Relaxed structures: Al0.875Ga0.125As/Al0.875Ga0.125As0.6875Sb0.3125 on In0.1875Ga0.8125As(001)

Each layer is strained to the substrate's lattice, and an alloy is one quasirandom cell.

Bulk Al0.875Ga0.125As, strained in its (001) plane (Al0.875Ga0.125As), relaxed in r2SCAN+rVV10:
{"group": "C2", "cell": {"a": 11.466, "b": 11.466, "c": 11.194, "beta": 90.0}, "sites": [["Al", "4c", 0.1248, 0.375, 0.6247], ["Al", "4c", 0.1249, 0.8749, 0.125], ["Al", "4c", 0.125, 0.6251, 0.875], ["Al", "4c", 0.125, 0.1251, 0.375], ["Al", "4c", 0.125, 0.1248, 0.875], ["Al", "4c", 0.1251, 0.375, 0.125], ["Al", "4c", 0.1252, 0.875, 0.6253], ["As", "2a", 0, 0.2501, 0], ["As", "2a", 0, 0.75, 0], ["As", "2b", 0, 0.2499, 0.5], ["As", "2b", 0, 0.7503, 0.5], ["As", "4c", 0.0001, 0.9999, 0.2501], ["As", "4c", 0.0001, 0.4999, 0.7502], ["As", "4c", 0.2498, 0.9999, 0.4998], ["As", "4c", 0.2499, 0.2502, 0.7501], ["As", "4c", 0.2499, 0.4999, 0.9999], ["As", "4c", 0.25, 0.25, 0.2499], ["Ga", "4c", 0.1249, 0.6249, 0.3751]]}

Bulk Al0.875Ga0.125As0.6875Sb0.3125, strained in its (001) plane (14 Al, 11 As, 2 Ga and 5 Sb atoms), relaxed in r2SCAN+rVV10:
32
Lattice="8.1077 0 0 0 8.1077 0 0 0 11.793" pbc="T T T"
Al 4.046 4.06 0.549
Al 8.105 3.925 0.619
Al 3.956 0.006 0.65
Al 0.099 0.117 0.725
As 2.036 0.047 2.22
Sb 6.071 0.037 2.213
Sb 2.032 4.021 2.215
Sb 6.066 4.012 2.212
Ga 1.947 6.167 3.68
Al 2.037 1.938 3.803
Al 6.206 6.079 3.777
Al 6.068 2.021 3.897
As 4.03 2.004 5.249
Sb 4.043 6.095 5.231
As 0.022 2.014 5.25
As 0.04 6.096 5.252
Al 0.005 0.006 6.681
Al 0.017 4.049 6.664
Ga 4.032 3.956 6.712
Al 4.049 0.106 6.753
As 2.019 0.034 8.111
As 6.086 0.032 8.104
As 2.021 4.021 8.112
As 6.079 4.024 8.105
Al 2.114 6.082 9.449
Al 2.02 2.026 9.55
Al 5.982 6.096 9.467
Al 6.083 2.011 9.565
As 0.013 1.993 10.953
As 4.036 2.008 10.97
Sb 0.007 6.1 10.983
As 4.034 6.11 10.966

A superlattice of the two layers (42 Al, 39 As, 6 Ga and 9 Sb atoms), relaxed in r2SCAN:
96
Lattice="8.1077 0 0 0 8.1077 0 0 0 34.4807" pbc="T T T"
Al 0.009 0.007 0.712
Al 0.03 4.049 0.674
Al 4.05 0.081 0.831
Ga 4.022 3.989 0.768
As 6.113 0.012 2.148
As 6.106 4.043 2.098
As 1.998 0.014 2.165
As 1.998 4.039 2.154
Al 6.106 2.04 3.533
Al 2.022 6.078 3.53
Al 6.087 6.07 3.509
Al 2.004 2.029 3.56
As 4.062 2.031 4.912
As 4.059 6.078 4.907
As 8.103 6.076 4.922
As 8.101 2.032 4.959
Al 0 4.063 6.33
Al 4.055 4.056 6.309
Al 4.057 8.106 6.305
Al 8.106 8.099 6.325
As 6.076 0.002 7.707
As 2.032 4.056 7.708
As 6.076 4.053 7.706
As 2.033 8.106 7.71
Al 2.027 2.032 9.103
Al 6.079 2.03 9.102
Al 2.027 6.077 9.102
Ga 6.078 6.079 9.099
As 4.056 2.029 10.493
As 8.104 2.032 10.493
As 4.055 6.079 10.492
As 8.105 6.077 10.496
Al 8.103 0.002 11.878
Ga 4.064 4.058 11.894
Al 8.094 4.054 11.895
Al 4.057 8.106 11.877
As 2.026 4.058 13.273
As 6.078 4.057 13.323
As 2.03 8.102 13.256
As 6.076 8.106 13.269
Al 2.041 2.022 14.641
Al 6.065 2 14.685
Al 2.026 6.086 14.658
Al 6.076 6.11 14.698
As 0.021 1.996 16.023
As 4.03 2.001 16.084
As 0.017 6.108 16.069
As 4.031 6.112 16.08
Al 0.004 4.03 17.379
Al 4.044 4.062 17.431
Al 0.094 0.022 17.492
Al 3.949 8.106 17.538
As 1.998 0.025 19.039
Sb 6.097 0.019 19.029
Sb 1.999 4.032 19.032
Sb 6.103 4.025 19.021
Ga 1.941 6.163 20.508
Al 2.009 1.934 20.596
Al 6.216 6.074 20.601
Al 6.092 2.021 20.688
As 4.03 2.003 22.014
Sb 4.045 6.092 22.033
As 0.02 2.012 22.065
As 0.04 6.094 22.075
Al 0.004 0.007 23.485
Al 4.049 0.112 23.533
Ga 4.032 3.946 23.495
Al 0.018 4.045 23.47
As 2.025 0.034 24.896
As 6.08 0.033 24.889
As 2.027 4.018 24.898
As 6.076 4.021 24.891
Al 2.114 6.081 26.228
Al 5.983 6.095 26.244
Al 2.026 2.025 26.328
Al 6.082 2.011 26.341
As 0.014 1.991 27.717
As 4.039 2.009 27.741
As 4.035 6.109 27.735
Sb 0.006 6.096 27.759
Al 4.048 4.061 29.103
Al 3.96 0.006 29.201
Al 8.103 3.915 29.179
Al 0.098 0.122 29.279
Sb 6.069 0.042 30.761
As 2.041 0.054 30.759
Sb 2.037 4.016 30.762
Sb 6.063 4.005 30.765
Ga 1.95 6.174 32.203
Al 2.053 1.935 32.348
Al 6.212 6.08 32.31
Al 6.053 2.018 32.452
As 0.027 2.009 33.766
As 4.026 2.001 33.825
As 0.049 6.102 33.766
Sb 4.042 6.107 33.751
